Relaxed structures: In0.1875Al0.125Ga0.6875As/In0.75Al0.1875Ga0.0625As on InP(001)

Each layer is strained to the substrate's lattice, and an alloy is one quasirandom cell.

Bulk In0.75Al0.1875Ga0.0625As, strained in its (001) plane (3 Al, 16 As, 1 Ga and 12 In atoms), relaxed in r2SCAN+rVV10:
32
Lattice="8.3226 0 0 0 8.3226 0 0 0 12.1501" pbc="T T T"
In 4.177 4.184 0.729
In 8.307 4.185 0.724
Al 4.178 8.302 0.738
In 8.308 8.3 0.729
As 2.191 8.309 2.187
As 6.132 8.321 2.211
As 2.089 4.169 2.278
As 6.234 4.162 2.303
In 2.145 2.058 3.824
In 6.186 2.058 3.828
In 2.143 6.261 3.821
In 6.182 6.263 3.825
As 8.317 2.071 5.314
As 0 6.252 5.289
As 4.178 2.078 5.519
As 4.162 6.246 5.496
Ga 4.177 4.177 6.874
In 8.298 4.177 6.862
Al 4.18 8.308 6.869
In 8.299 8.308 6.863
As 2.178 0 8.263
As 2.181 4.162 8.293
As 6.132 4.258 8.382
As 6.139 8.223 8.355
In 2.138 2.064 9.846
In 6.189 2.065 9.841
In 2.131 6.259 9.85
Al 6.187 6.26 9.844
As 8.221 6.242 11.242
As 0.003 2.082 11.335
As 4.262 6.344 11.387
As 4.164 1.98 11.482

A superlattice of the two layers (6 Al, 48 As, 18 Ga and 24 In atoms), relaxed in r2SCAN:
96
Lattice="8.3226 0 0 0 8.3226 0 0 0 34.9937" pbc="T T T"
Ga 0.004 4.156 0.679
Ga 4.157 4.156 0.745
In 0.006 0.005 0.751
In 4.156 0.004 0.759
As 2.053 4.158 2.099
As 6.269 4.155 2.09
As 2.078 0.001 2.315
As 6.245 0.003 2.303
Ga 6.266 2.133 3.549
Ga 2.057 6.186 3.549
Ga 6.265 6.187 3.54
Ga 2.057 2.134 3.553
As 8.322 2.091 4.95
As 4.162 2.187 4.856
As 4.163 6.134 4.852
As 8.319 6.228 4.944
Ga 0.001 4.162 6.297
Ga 4.161 4.163 6.29
Al 0.001 8.318 6.322
In 4.161 8.32 6.307
As 2.081 4.155 7.641
As 6.243 4.16 7.638
As 1.983 8.319 7.784
As 6.337 8.321 7.779
Al 2.065 2.129 9.059
Ga 6.262 2.137 9.06
Ga 2.064 6.179 9.057
Ga 6.261 6.184 9.059
As 0.004 2.208 10.424
As 4.162 2.181 10.377
As 0.001 6.119 10.429
As 4.163 6.145 10.382
In -0.001 0.003 11.84
In 4.165 0.002 11.836
Ga 4.164 4.162 11.846
Ga 8.321 4.162 11.914
As 2.108 4.163 13.263
As 6.217 4.165 13.268
As 2.082 0.001 13.381
As 6.244 0 13.386
Ga 2.1 2.1 14.669
Ga 6.225 2.1 14.673
Ga 2.1 6.226 14.672
Ga 6.225 6.226 14.68
As 4.16 2.007 16.049
As 0.003 2.107 15.983
As 0.005 6.219 15.991
As 4.158 6.318 16.057
In 0.006 0.006 17.539
Al 4.157 0.005 17.498
In 4.157 4.158 17.536
In 0.007 4.159 17.584
As 2.205 0.016 18.989
As 6.12 0.006 18.968
As 2.105 4.148 19.119
As 6.22 4.158 19.097
In 6.178 2.05 20.607
In 2.149 6.274 20.603
In 6.175 6.274 20.594
In 2.152 2.05 20.655
As 8.304 2.069 22.102
As 8.319 6.259 22.057
As 4.192 2.076 22.317
As 4.166 6.252 22.273
Ga 4.18 4.184 23.649
In 8.293 4.184 23.634
Al 4.182 8.306 23.645
In 8.293 8.305 23.641
As 2.179 8.321 25.025
As 2.181 4.163 25.062
As 6.133 8.22 25.123
As 6.13 4.261 25.157
In 2.147 2.058 26.606
In 6.182 2.06 26.602
In 2.137 6.265 26.611
Al 6.18 6.266 26.605
As 8.219 6.259 27.977
As 0.002 2.066 28.075
As 4.265 6.357 28.153
As 4.166 1.968 28.253
In 4.18 4.187 29.621
In 8.3 4.189 29.568
In 8.302 8.296 29.631
Al 4.181 8.298 29.676
As 2.063 4.184 31.117
As 2.171 8.295 31.103
As 6.149 8.315 31.148
As 6.256 4.165 31.164
In 2.097 2.092 32.665
In 6.228 2.091 32.717
In 2.096 6.227 32.713
In 6.228 6.228 32.729
As 0.015 2.151 34.25
As 4.148 2.174 34.288
As 4.157 6.148 34.31
As 0.005 6.171 34.272
